Relaxed structures from a DFT study of Cu on Zn's site in Zn2SnO4 (P4122)

They can include metastable forms and reference structures, such as a clean host or a free molecule. Learned potentials proposed many of the starting structures, and made any amorphous part.

A periodic cell (CuO64Sn16Zn31, charge +3, atomic moments summing to 1.8 μB), relaxed in r2SCAN:
112
Lattice="6.133 6.133 -8.6148 6.133 -6.133 -8.6148 -6.133 6.133 -8.6148" pbc="T T T"
O 6.029 4.583 -23.627
O 4.523 3.175 -21.625
O 4.553 6.055 -21.632
O 7.703 3.272 -21.461
Zn 6.018 4.598 -21.499
Zn 4.555 7.671 -20.477
O 2.918 4.551 -19.464
Sn 7.57 3.085 -19.377
O 6.197 4.593 -19.445
O 2.916 1.572 -19.337
O 6.204 1.595 -19.338
O 9.091 1.628 -19.318
O 2.919 7.707 -19.303
Zn 4.56 4.595 -18.301
O 1.529 0.096 -17.257
O 7.723 0.066 -17.299
Sn 3.09 1.417 -17.296
Sn 9.214 1.419 -17.267
O 1.525 2.865 -17.319
O 7.774 2.955 -17.316
O 1.547 6.189 -17.288
O 1.568 9.066 -17.308
O 4.588 0.055 -17.213
Zn 6.148 1.366 -17.248
O 4.569 2.94 -17.173
Sn 3.052 7.564 -17.231
O 10.747 0.074 -17.127
O 4.551 6.184 -17.133
Zn 1.502 4.573 -16.241
Zn 7.637 4.602 -16.181
Zn 1.52 10.721 -16.162
O 3.35 1.506 -15.253
O 9.423 1.544 -15.164
O 6.142 1.576 -15.157
O 3.224 7.707 -15.162
Zn 10.731 -0.109 -15.09
Zn 4.785 0.002 -15.11
Sn 4.78 3.07 -15.107
Zn -1.388 6.169 -15.069
Zn 4.847 6.217 -15.079
O -0.056 7.695 -15.132
Sn -1.447 9.178 -15.088
O 3.17 -1.573 -14.986
O 6.059 -1.537 -15.028
O -0.081 4.461 -15.044
O 6.046 4.614 -15.032
O 2.97 4.19 -14.906
Cu 2.054 2.356 -14.234
Zn 7.691 1.556 -13.955
Zn 1.57 7.714 -14.022
O 0.964 0.869 -13.904
O -1.61 3.18 -13.067
O 4.588 6.093 -13.053
O 4.577 -2.932 -13.024
O 1.38 0.005 -12.97
O 4.517 -0.036 -12.987
O 4.547 3.215 -13.021
O -1.562 6.058 -12.999
O 7.688 -2.917 -12.855
Sn 3.126 -1.482 -12.94
Zn 6.131 -1.358 -12.932
Sn 9.164 -1.446 -12.918
O 7.686 -0.054 -12.865
Zn 6.138 4.74 -12.914
Zn -0.004 4.783 -12.919
Sn 3.092 4.772 -12.876
O 1.577 6.129 -12.869
O 7.706 3.21 -12.844
O 1.511 3.364 -12.77
Zn 4.562 1.583 -11.836
Zn -1.555 7.667 -11.849
O 2.879 -1.481 -10.895
O 6.192 -4.573 -10.791
Sn 7.562 -3.064 -10.797
O 6.18 -1.569 -10.835
Zn 7.501 0.01 -10.773
Sn 7.556 3.065 -10.765
O -3.217 4.562 -10.843
O 0.05 4.587 -10.816
O 2.941 4.581 -10.825
O 6.19 4.575 -10.823
Zn 1.351 6.148 -10.779
Zn 1.33 0.013 -10.654
O 0.051 1.565 -10.737
O 2.881 1.566 -10.701
O 6.177 1.567 -10.717
Sn 1.417 3.091 -10.734
Zn 4.583 -1.503 -9.727
Zn -1.566 4.568 -9.707
Zn 4.595 4.553 -9.684
Zn 6.108 -4.773 -8.809
O 1.535 0.086 -8.653
O 1.57 2.937 -8.686
Zn -0.025 1.429 -8.621
Sn 3.058 1.439 -8.618
Zn 6.125 1.385 -8.624
O 4.627 -3.245 -8.527
O 4.549 0.047 -8.545
O -1.588 2.929 -8.548
O 4.551 2.92 -8.541
Zn 1.533 4.579 -7.548
O 3.206 1.568 -6.551
Sn 4.519 -2.949 -6.505
O -0.032 1.629 -6.535
Sn -1.438 3.095 -6.493
O 3.12 -1.514 -6.378
O 3.173 4.528 -6.38
Zn 1.565 1.569 -5.39
Sn 3.041 -1.41 -4.279
O 1.549 -0.048 -4.261
Zn -1.553 1.562 -3.288
Zn 1.39 -0.011 -2.179

A periodic cell (CuO64Sn16Zn31, charge +3, atomic moments summing to 3.7 μB), relaxed in r2SCAN:
112
Lattice="6.133 6.133 -8.6148 6.133 -6.133 -8.6148 -6.133 6.133 -8.6148" pbc="T T T"
Zn 4.725 6.121 -23.694
O 6.077 4.582 -23.619
O 4.566 3.208 -21.619
O 4.583 6.072 -21.602
O 7.705 3.231 -21.454
Sn 3.07 4.691 -21.536
Zn 6.123 4.716 -21.531
Zn 4.572 7.686 -20.457
O 2.931 4.56 -19.464
O 6.199 4.581 -19.452
Sn 7.571 3.065 -19.376
O 2.929 1.57 -19.302
O 6.194 1.565 -19.319
O 9.067 1.581 -19.304
O 2.925 7.705 -19.298
Zn 4.575 4.574 -18.305
O 1.551 0.062 -17.283
O 7.702 0.059 -17.289
O 1.565 2.921 -17.306
O 7.712 2.929 -17.307
O 1.562 6.192 -17.286
O 1.572 9.055 -17.311
O 4.557 0.056 -17.155
O 10.714 0.065 -17.161
Sn 3.053 1.431 -17.238
Zn 6.131 1.377 -17.23
Sn 9.199 1.439 -17.233
O 4.575 6.19 -17.167
Zn 0.002 7.528 -17.23
Sn 3.067 7.567 -17.227
O 4.54 2.916 -17.13
Zn 1.554 4.58 -16.152
Zn 1.554 10.708 -16.152
O 9.364 1.565 -15.151
O 3.21 7.704 -15.155
Zn 4.733 -0.006 -15.072
O 3.169 1.543 -15.112
O -0.017 1.569 -15.109
O 6.056 1.556 -15.128
Sn -1.451 3.089 -15.079
Sn 4.699 3.076 -15.072
Zn -1.397 6.145 -15.078
Zn 4.748 6.142 -15.079
O -0.059 7.698 -15.136
Sn -1.433 9.202 -15.074
O 3.203 -1.572 -14.987
O 9.348 -1.564 -14.993
O 6.068 -1.548 -15.013
O -0.063 4.574 -15.011
O 3.203 4.551 -14.994
O 6.072 4.578 -15.011
Cu 1.531 1.531 -13.996
Zn 7.686 1.551 -14.002
Zn 1.555 7.692 -14.007
O 4.572 -2.93 -13.004
O 4.568 -0.06 -12.978
O -1.573 3.204 -13.011
O 4.545 3.205 -13.005
O -1.552 6.065 -12.979
O 4.584 6.074 -12.987
Sn 3.091 -1.451 -12.919
Zn 6.138 -1.393 -12.92
O 7.699 -0.061 -12.865
O 1.57 -0.024 -12.885
O 1.535 3.184 -12.891
Zn -0.002 4.746 -12.926
Sn 3.076 4.706 -12.933
Zn 6.14 4.739 -12.921
O 1.564 6.063 -12.871
O 7.708 -2.923 -12.839
O 7.701 3.206 -12.845
Zn 4.581 1.556 -11.838
Zn -1.553 7.691 -11.841
O 2.918 -1.554 -10.854
O 2.917 4.54 -10.874
O -3.205 4.556 -10.852
O 0.061 4.561 -10.851
Sn 7.575 -3.068 -10.769
O 6.194 -1.56 -10.833
Zn 7.527 0.001 -10.763
Sn 1.432 3.054 -10.762
Sn 7.568 3.067 -10.769
O 6.188 4.572 -10.837
Zn 1.388 6.133 -10.769
O 6.197 -4.573 -10.706
Zn 1.399 -0.005 -10.744
O 0.061 1.55 -10.711
O 2.918 1.565 -10.691
O 6.194 1.561 -10.704
Zn 4.582 -1.552 -9.694
Zn -1.558 4.575 -9.697
Zn 4.574 4.576 -9.699
O 1.563 0.066 -8.671
O 1.572 2.93 -8.698
Zn 6.129 -4.735 -8.636
O 4.572 0.063 -8.556
Zn -0.001 1.398 -8.614
Sn 3.068 1.447 -8.612
O 4.575 -3.213 -8.524
O -1.573 2.927 -8.535
O 4.56 2.932 -8.533
Zn 1.554 -1.553 -7.534
Zn 1.56 4.58 -7.533
O -0.055 1.57 -6.527
O 3.21 1.576 -6.543
Sn -1.434 3.067 -6.463
O 3.202 -1.561 -6.377
Zn 1.556 1.558 -5.388
Sn 3.064 -1.439 -4.304
O 1.569 -0.058 -4.251
Zn -1.547 1.557 -3.227
Zn 1.393 -0.004 -2.156

A periodic cell (CuO64Sn16Zn31, charge -3), relaxed in r2SCAN:
112
Lattice="6.133 6.133 -8.6148 6.133 -6.133 -8.6148 -6.133 6.133 -8.6148" pbc="T T T"
Zn 4.769 6.14 -23.69
O 6.076 4.562 -23.635
O 4.552 3.199 -21.618
O 4.561 6.075 -21.591
O 7.711 3.185 -21.452
Zn 6.137 4.767 -21.538
O 2.924 4.56 -19.467
Sn 7.562 3.062 -19.384
O 6.181 4.558 -19.43
O 2.928 1.574 -19.298
O 6.189 1.56 -19.325
O 9.058 1.569 -19.299
O 2.93 7.707 -19.304
Zn 4.571 4.572 -18.309
O 7.697 0.055 -17.283
O 1.58 2.929 -17.315
O 7.702 2.924 -17.312
O 1.566 6.182 -17.282
O 1.574 9.059 -17.312
O 4.575 0.049 -17.189
O 10.689 0.046 -17.185
Zn 0.001 1.366 -17.225
Sn 3.07 1.431 -17.217
Zn 6.132 1.372 -17.23
Sn 9.198 1.432 -17.228
O 4.574 2.934 -17.163
O 4.568 6.187 -17.173
Sn 3.067 7.563 -17.229
Zn 7.694 4.566 -16.151
Zn 1.564 4.554 -16.134
O -0.103 1.555 -15.194
O 3.276 1.565 -15.183
O 9.321 1.578 -15.161
O 3.208 7.707 -15.159
Zn 4.744 0.019 -15.072
O 6.099 1.568 -15.137
Sn -1.422 3.06 -15.082
Sn 4.705 3.062 -15.078
Zn -1.38 6.13 -15.077
Zn 4.753 6.129 -15.074
O -0.058 7.693 -15.137
Sn -1.43 9.199 -15.074
O 3.209 -1.579 -14.994
O 6.073 -1.556 -15.019
O 9.338 -1.577 -14.994
O -0.063 4.582 -15.025
O 3.219 4.571 -14.996
O 6.08 4.571 -15.018
Cu 1.55 1.559 -13.987
Zn 7.696 1.557 -14.002
Zn 1.56 7.695 -14.005
O 4.561 -2.926 -13.002
O 4.578 -0.061 -12.971
O -1.58 3.208 -13.006
O 4.572 3.221 -13.002
O -1.564 6.076 -12.977
O 4.569 6.083 -12.975
Sn 3.061 -1.427 -12.918
Zn 6.131 -1.373 -12.921
Sn 9.2 -1.435 -12.924
O 7.699 -0.057 -12.863
Sn -3.063 4.697 -12.924
Sn 3.063 4.705 -12.919
Zn 0.013 4.754 -12.925
Zn 6.131 4.76 -12.922
O 1.569 6.101 -12.861
O 7.705 -2.929 -12.839
O 1.556 -0.106 -12.808
O 7.707 3.206 -12.841
O 1.561 3.281 -12.811
Zn -1.537 1.563 -11.854
Zn 4.547 1.566 -11.862
Zn -1.559 7.689 -11.837
Zn 4.568 7.695 -11.838
O -3.207 4.553 -10.853
Sn 7.564 -3.069 -10.765
O 2.936 -1.597 -10.837
O 6.192 -1.564 -10.824
Zn 1.372 -0.001 -10.775
Zn 7.507 0 -10.767
Sn 1.428 3.073 -10.776
Sn 7.56 3.062 -10.77
O 0.05 4.58 -10.811
O 2.934 4.575 -10.835
O 6.192 4.57 -10.826
Zn 1.378 6.133 -10.767
O 6.189 -4.572 -10.711
O 0.051 1.568 -10.692
O 2.926 1.581 -10.681
O 6.179 1.562 -10.716
Zn 4.572 -1.561 -9.696
Zn -1.562 4.571 -9.695
Zn 4.573 4.571 -9.697
O 1.565 0.051 -8.67
O 1.574 2.929 -8.694
O -4.561 6.181 -8.688
O 4.565 0.057 -8.561
Zn 0.001 1.374 -8.614
Sn 3.063 1.434 -8.617
Zn 6.132 1.368 -8.616
O 4.537 -3.195 -8.547
O -1.576 2.926 -8.531
O 4.561 2.924 -8.532
Zn -4.569 4.588 -7.528
Zn 1.557 4.576 -7.536
O -0.057 1.563 -6.517
O 3.205 1.573 -6.543
Sn -1.432 3.07 -6.458
O 3.207 -1.576 -6.38
Zn 1.56 1.559 -5.387
O 1.568 -0.055 -4.252
Zn 1.383 -0.001 -2.153

A periodic cell (CuO64Sn16Zn31, atomic moments summing to 1 μB), relaxed in r2SCAN:
112
Lattice="6.133 6.133 -8.6148 6.133 -6.133 -8.6148 -6.133 6.133 -8.6148" pbc="T T T"
Zn 4.741 6.11 -23.687
O 4.55 3.197 -21.624
O 4.561 6.062 -21.589
Zn 6.119 4.73 -21.532
O 7.708 3.199 -21.449
Zn 4.57 7.68 -20.458
O 2.924 4.551 -19.468
Sn 7.571 3.062 -19.38
O 6.194 4.559 -19.436
O 2.926 1.575 -19.296
O 6.196 1.563 -19.328
O 9.07 1.581 -19.292
O 2.923 7.706 -19.298
Zn 4.573 4.572 -18.309
O 1.568 0.057 -17.28
O 7.71 0.06 -17.278
O 1.571 2.92 -17.31
O 7.724 2.927 -17.312
O 1.567 6.188 -17.282
O 1.574 9.056 -17.315
O 4.567 0.056 -17.181
O 10.706 0.057 -17.167
Zn 0.005 1.368 -17.232
Sn 3.071 1.434 -17.228
Zn 6.134 1.37 -17.229
Sn 9.208 1.437 -17.226
O 4.561 2.929 -17.15
O 4.564 6.19 -17.181
Sn 3.066 7.567 -17.228
Zn 1.555 10.705 -16.151
Zn 1.562 4.57 -16.148
O 3.219 1.582 -15.164
O 9.356 1.567 -15.154
O 3.206 7.71 -15.162
Zn 4.743 0.01 -15.076
O -0.043 1.541 -15.096
O 6.081 1.566 -15.132
Sn -1.436 3.065 -15.068
Sn 4.704 3.067 -15.078
Zn -1.384 6.126 -15.079
Zn 4.755 6.131 -15.078
O -0.063 7.69 -15.13
Sn -1.44 9.188 -15.078
O 3.201 -1.578 -14.992
O 6.065 -1.56 -15.022
O 9.333 -1.587 -14.991
O -0.06 4.559 -15.021
O 3.21 4.561 -14.995
O 6.075 4.567 -15.022
O -0.064 10.689 -15.02
Cu 1.498 1.544 -13.973
Zn 7.694 1.554 -14
Zn 1.56 7.691 -14.005
O 4.553 -2.928 -13.01
O 4.551 -0.062 -12.974
O -1.575 3.199 -13.004
O 4.556 3.206 -13.006
O -1.571 6.072 -12.975
O 4.57 6.078 -12.976
Sn 3.061 -1.447 -12.927
Zn 6.126 -1.372 -12.922
Sn 9.192 -1.445 -12.923
O 1.542 -0.073 -12.878
O 7.699 -0.064 -12.87
Sn 3.072 4.707 -12.924
Zn 0.002 4.77 -12.92
Zn 6.132 4.756 -12.923
O 1.573 6.084 -12.866
O 7.705 -2.932 -12.838
O 1.568 3.234 -12.84
O 7.712 3.2 -12.838
Zn 4.573 1.557 -11.844
Zn -1.56 7.688 -11.839
O 2.923 -1.572 -10.857
O -3.206 4.552 -10.853
O 2.928 4.555 -10.853
Sn 7.567 -3.071 -10.77
O 6.191 -1.572 -10.823
Zn 1.371 -0.005 -10.768
Zn 7.509 -0.006 -10.768
Sn 1.429 3.07 -10.766
Sn 7.565 3.063 -10.769
O 0.06 4.573 -10.82
O 6.193 4.565 -10.822
Zn 1.385 6.133 -10.766
O 6.195 -4.572 -10.713
O 0.059 1.563 -10.718
O 2.918 1.573 -10.693
O 6.191 1.561 -10.714
Zn 4.575 -1.562 -9.695
Zn -1.559 4.573 -9.694
Zn 4.575 4.571 -9.696
O 1.567 0.056 -8.669
O 1.575 2.926 -8.699
O 4.559 0.054 -8.565
Zn -0.002 1.372 -8.616
Sn 3.062 1.435 -8.62
Zn 6.131 1.368 -8.614
O 4.579 -3.216 -8.518
O -1.577 2.926 -8.533
O 4.553 2.923 -8.533
Zn 1.559 -1.559 -7.534
Zn 1.55 4.572 -7.536
O -0.06 1.565 -6.518
O 3.201 1.57 -6.55
Sn -1.435 3.065 -6.464
O 3.207 -1.584 -6.373
Zn 1.557 1.555 -5.386
Sn 3.064 -1.439 -4.305
O 1.569 -0.062 -4.254
Zn -1.555 1.559 -3.231
Zn 1.383 -0.005 -2.152

A periodic cell (CuO64Sn16Zn31, charge +2, atomic moments summing to 2.8 μB), relaxed in r2SCAN:
112
Lattice="6.133 6.133 -8.6148 6.133 -6.133 -8.6148 -6.133 6.133 -8.6148" pbc="T T T"
Zn 4.731 6.116 -23.691
O 6.077 4.576 -23.622
O 4.562 3.203 -21.618
O 4.579 6.069 -21.597
O 7.706 3.221 -21.452
Sn 3.07 4.69 -21.537
Zn 6.121 4.718 -21.533
Zn 4.572 7.686 -20.457
O 2.931 4.557 -19.465
Sn 7.571 3.063 -19.378
O 6.201 4.579 -19.447
O 2.927 1.571 -19.298
O 6.191 1.567 -19.319
O 9.069 1.584 -19.3
O 2.928 7.706 -19.299
Zn 4.574 4.575 -18.304
O 1.555 0.062 -17.275
O 7.704 0.06 -17.286
O 1.567 2.92 -17.303
O 7.714 2.929 -17.309
O 1.566 6.19 -17.286
O 1.574 9.058 -17.314
O 4.556 0.057 -17.159
O 10.711 0.065 -17.162
Sn 3.054 1.429 -17.231
Zn 6.13 1.372 -17.228
Sn 9.201 1.439 -17.231
O 4.572 6.191 -17.174
Sn 3.067 7.571 -17.229
O 4.538 2.916 -17.129
Zn 1.557 4.58 -16.15
Zn 1.555 10.703 -16.152
O 9.364 1.566 -15.152
O 3.21 7.709 -15.159
Zn 4.739 -0.007 -15.071
O 3.167 1.545 -15.111
O -0.017 1.56 -15.094
O 6.054 1.559 -15.125
Sn -1.444 3.084 -15.076
Sn 4.697 3.074 -15.072
Zn -1.393 6.145 -15.082
Zn 4.76 6.141 -15.08
O -0.061 7.7 -15.135
Sn -1.432 9.203 -15.073
O 3.204 -1.577 -14.988
O 6.069 -1.554 -15.018
O 9.345 -1.568 -14.993
O -0.063 4.575 -15.014
O 3.204 4.554 -14.992
O 6.074 4.571 -15.015
Cu 1.535 1.547 -13.983
Zn 7.687 1.552 -14.001
Zn 1.557 7.696 -14.012
O 4.572 -2.932 -13.007
O 4.563 -0.064 -12.973
O -1.571 3.203 -13.011
O 4.544 3.213 -13.004
O -1.561 6.065 -12.975
O 4.58 6.082 -12.983
Sn 3.086 -1.46 -12.922
Zn 6.138 -1.388 -12.922
O 7.701 -0.062 -12.868
O 1.573 -0.039 -12.905
O 1.545 3.224 -12.883
Sn 3.071 4.724 -12.929
Zn -0.002 4.759 -12.923
Zn 6.137 4.753 -12.92
O 1.562 6.081 -12.868
O 7.709 -2.924 -12.837
O 7.703 3.201 -12.843
Zn 4.581 1.559 -11.843
Zn -1.557 7.689 -11.839
O 2.917 -1.555 -10.857
O 2.92 4.546 -10.869
O -3.206 4.555 -10.852
Sn 7.572 -3.067 -10.768
O 6.193 -1.564 -10.828
Zn 1.397 -0.005 -10.754
Zn 7.518 0.003 -10.765
Sn 1.433 3.062 -10.769
Sn 7.565 3.065 -10.77
O 0.058 4.566 -10.84
O 6.189 4.57 -10.831
Zn 1.383 6.135 -10.768
O 6.199 -4.572 -10.706
O 0.07 1.552 -10.725
O 2.917 1.567 -10.698
O 6.191 1.563 -10.712
Zn 4.58 -1.555 -9.693
Zn -1.563 4.574 -9.695
Zn 4.576 4.574 -9.697
O 1.565 0.062 -8.677
O 1.574 2.931 -8.702
Zn 6.131 -4.744 -8.631
O 4.564 0.06 -8.56
Zn -0.001 1.388 -8.619
Sn 3.066 1.445 -8.619
Zn 6.134 1.38 -8.616
O 4.578 -3.214 -8.52
O -1.571 2.928 -8.537
O 4.556 2.931 -8.531
Zn 1.557 -1.554 -7.535
Zn 1.558 4.577 -7.534
O -0.051 1.57 -6.526
O 3.207 1.575 -6.546
Sn -1.431 3.065 -6.466
O 3.204 -1.569 -6.374
Zn 1.556 1.559 -5.387
Sn 3.061 -1.447 -4.303
O 1.572 -0.059 -4.254
Zn -1.547 1.558 -3.226
Zn 1.389 -0.007 -2.152

A periodic cell (CuO64Sn16Zn31, charge +1, net moment 2 μB), relaxed in HSE06:
112
Lattice="6.133 6.133 -8.6148 6.133 -6.133 -8.6148 -6.133 6.133 -8.6148" pbc="T T T"
Zn 4.746 6.125 -23.682
O 6.048 4.565 -23.636
O 4.539 3.2 -21.626
O 4.559 6.065 -21.592
Zn 6.13 4.745 -21.53
O 7.715 3.202 -21.438
Zn 4.579 7.68 -20.443
O 2.925 4.538 -19.471
Sn 7.574 3.067 -19.379
O 6.21 4.56 -19.43
O 2.907 1.583 -19.277
O 6.205 1.572 -19.316
O 9.066 1.584 -19.286
O 2.926 7.718 -19.286
Zn 4.586 4.593 -18.307
O 1.468 0.149 -17.255
O 7.733 0.064 -17.276
O 1.489 2.879 -17.305
O 7.748 2.937 -17.317
O 1.572 6.203 -17.282
O 1.585 9.079 -17.324
O 4.53 0.064 -17.187
O 10.796 0.15 -17.207
Sn 3.063 1.442 -17.224
Zn 6.132 1.367 -17.231
Sn 9.2 1.442 -17.239
O 4.556 6.209 -17.18
Sn 3.065 7.579 -17.224
O 4.515 2.937 -17.145
Zn 1.544 4.602 -16.134
Zn 1.531 10.71 -16.141
O -0.051 1.569 -15.226
O 3.198 1.584 -15.176
O 9.357 1.583 -15.186
O 3.197 7.717 -15.167
Zn 4.743 -0.002 -15.075
O 6.059 1.572 -15.147
Sn -1.445 3.073 -15.063
Sn 4.689 3.068 -15.084
Zn -1.388 6.138 -15.075
Zn 4.745 6.137 -15.079
O -0.076 7.706 -15.129
Sn -1.444 9.198 -15.074
O 3.191 -1.582 -14.988
O 9.342 -1.572 -14.989
O 3.195 4.544 -14.985
O -0.08 4.554 -15.021
O 6.053 4.56 -15.032
Zn 1.574 1.551 -13.999
Zn 7.684 1.552 -14.007
Zn 1.552 7.688 -13.998
O 4.547 -2.935 -13.013
O 4.556 -0.073 -12.977
O -1.58 3.189 -13.017
O 4.548 3.202 -13.024
O -1.578 6.058 -12.97
O 4.564 6.061 -12.968
Sn 3.063 -1.442 -12.925
Zn 6.129 -1.379 -12.933
Sn 9.199 -1.442 -12.924
O 1.567 -0.072 -12.88
O 7.708 -0.075 -12.878
Sn 3.068 4.691 -12.922
Zn 6.133 4.745 -12.933
Zn 0.001 4.754 -12.915
O 1.574 6.059 -12.871
O 7.711 -2.944 -12.83
O 1.583 3.198 -12.835
O 7.724 3.199 -12.837
Zn 4.579 1.555 -11.849
Zn -1.553 7.685 -11.841
Zn 4.557 7.684 -11.849
O 2.936 -1.589 -10.862
O -3.211 4.561 -10.858
O 2.94 4.551 -10.859
Sn 7.576 -3.06 -10.783
O 6.211 -1.579 -10.826
Zn 1.386 0.004 -10.769
Zn 7.518 0.005 -10.772
Sn 1.446 3.065 -10.769
Sn 7.575 3.065 -10.774
O 0.079 4.561 -10.818
O 6.215 4.565 -10.826
Zn 1.388 6.131 -10.773
O 0.076 1.574 -10.719
O 2.933 1.585 -10.68
O 6.206 1.573 -10.719
O 6.182 -4.564 -10.621
Zn 4.587 -1.532 -9.714
Zn -1.549 4.564 -9.699
Zn 4.6 4.577 -9.706
O 1.575 0.077 -8.667
O 1.586 2.931 -8.709
Cu 6.132 -4.653 -8.616
O 4.559 0.07 -8.566
Zn -0.001 1.386 -8.616
Sn 3.067 1.445 -8.623
Zn 6.132 1.388 -8.616
O 4.642 -3.254 -8.542
O -1.587 2.932 -8.524
O 4.547 2.946 -8.524
Zn 1.545 -1.54 -7.54
Zn 1.547 4.564 -7.534
O 3.205 1.585 -6.561
O -0.078 1.575 -6.514
Sn -1.448 3.064 -6.464
O 3.205 -1.595 -6.377
O -0.082 4.561 -6.415
Zn 1.552 1.547 -5.404
Sn 3.065 -1.443 -4.309
O 1.572 -0.068 -4.255
Zn 1.385 -0.008 -2.165

A periodic cell (CuO64Sn16Zn31, net moment 1 μB), relaxed in HSE06:
112
Lattice="6.133 6.133 -8.6148 6.133 -6.133 -8.6148 -6.133 6.133 -8.6148" pbc="T T T"
Zn 4.75 6.151 -23.705
O 6.059 4.574 -23.644
O 4.544 3.213 -21.628
O 4.556 6.07 -21.594
Sn 3.065 4.696 -21.533
Zn 6.132 4.766 -21.542
O 7.714 3.214 -21.446
O 2.925 4.544 -19.467
Sn 7.563 3.079 -19.387
O 6.2 4.573 -19.44
O 2.933 1.594 -19.282
O 6.207 1.58 -19.337
O 9.06 1.605 -19.291
O 2.933 7.71 -19.285
Zn 4.58 4.58 -18.303
O 7.734 0.083 -17.279
O 1.532 2.876 -17.305
O 7.686 2.937 -17.325
O 1.579 6.194 -17.274
O 1.583 9.044 -17.319
O 4.595 0.076 -17.175
O 10.746 0.154 -17.202
Sn 3.078 1.418 -17.225
Zn 6.146 1.394 -17.228
Cu 0.011 1.451 -17.232
Sn 9.202 1.474 -17.233
O 4.564 6.206 -17.174
Zn 0.007 7.525 -17.222
Sn 3.07 7.566 -17.224
O 4.526 2.936 -17.133
Zn 1.545 4.569 -16.147
Zn 1.562 10.699 -16.15
O -0.072 1.598 -15.202
O 3.205 1.581 -15.167
O 9.337 1.591 -15.168
O 3.205 7.716 -15.164
Zn 4.763 0 -15.07
O 6.061 1.58 -15.122
Sn -1.458 3.09 -15.08
Sn 4.689 3.069 -15.076
Zn -1.396 6.149 -15.07
Zn 4.752 6.136 -15.07
O -0.078 7.719 -15.121
Sn -1.441 9.216 -15.072
O 3.213 -1.59 -14.977
O 9.339 -1.565 -14.981
O 3.197 4.547 -14.981
O -0.082 4.572 -15.026
O 6.056 4.562 -15.022
Zn 1.545 1.563 -14.02
Zn 7.689 1.558 -13.995
Zn 1.553 7.693 -13.995
O 4.549 -2.93 -13.004
O 4.562 -0.071 -12.967
O -1.582 3.206 -13.022
O 4.546 3.207 -13.016
O -1.576 6.067 -12.966
O 4.561 6.065 -12.963
Sn 3.065 -1.433 -12.925
Zn 6.132 -1.387 -12.913
O 1.573 -0.06 -12.887
O 7.707 -0.073 -12.868
Sn -3.067 4.697 -12.912
Sn 3.068 4.697 -12.92
Zn 6.135 4.749 -12.916
Zn -0.001 4.756 -12.921
O 1.576 6.064 -12.871
O 7.716 -2.934 -12.817
O 1.585 3.207 -12.834
O 7.72 3.204 -12.824
Zn -1.553 1.562 -11.846
Zn 4.582 1.562 -11.845
Zn -1.555 7.695 -11.844
O 2.915 -1.565 -10.869
O -3.187 4.527 -10.86
O 2.936 4.558 -10.859
Sn 7.574 -3.072 -10.762
O 6.207 -1.579 -10.809
Zn 1.386 0.012 -10.772
Zn 7.516 -0.003 -10.761
Sn 1.442 3.077 -10.773
Sn 7.579 3.06 -10.766
O 0.078 4.568 -10.818
O 6.21 4.551 -10.814
Zn 1.391 6.142 -10.766
O 6.195 -4.562 -10.65
O 0.076 1.583 -10.72
O 2.932 1.599 -10.674
O 6.209 1.57 -10.716
Zn 4.564 -1.514 -9.698
Zn -1.547 4.577 -9.681
Zn 4.59 4.614 -9.682
O 1.579 0.087 -8.665
O 1.582 2.943 -8.71
O -4.477 6.139 -8.685
O 4.56 0.104 -8.562
Zn 0.001 1.391 -8.614
Sn 3.065 1.464 -8.612
O 4.445 -3.102 -8.505
O -1.584 2.927 -8.512
O 4.541 2.961 -8.516
Zn 1.551 -1.543 -7.541
Zn 1.556 4.591 -7.537
O 3.202 1.603 -6.551
O -0.069 1.573 -6.505
Sn -1.435 3.064 -6.451
O 3.187 -1.56 -6.352
O -0.067 4.557 -6.403
Zn 1.557 1.55 -5.375
O 1.573 -0.067 -4.23
Zn -1.552 1.556 -3.215
Zn 1.38 -0.014 -2.116
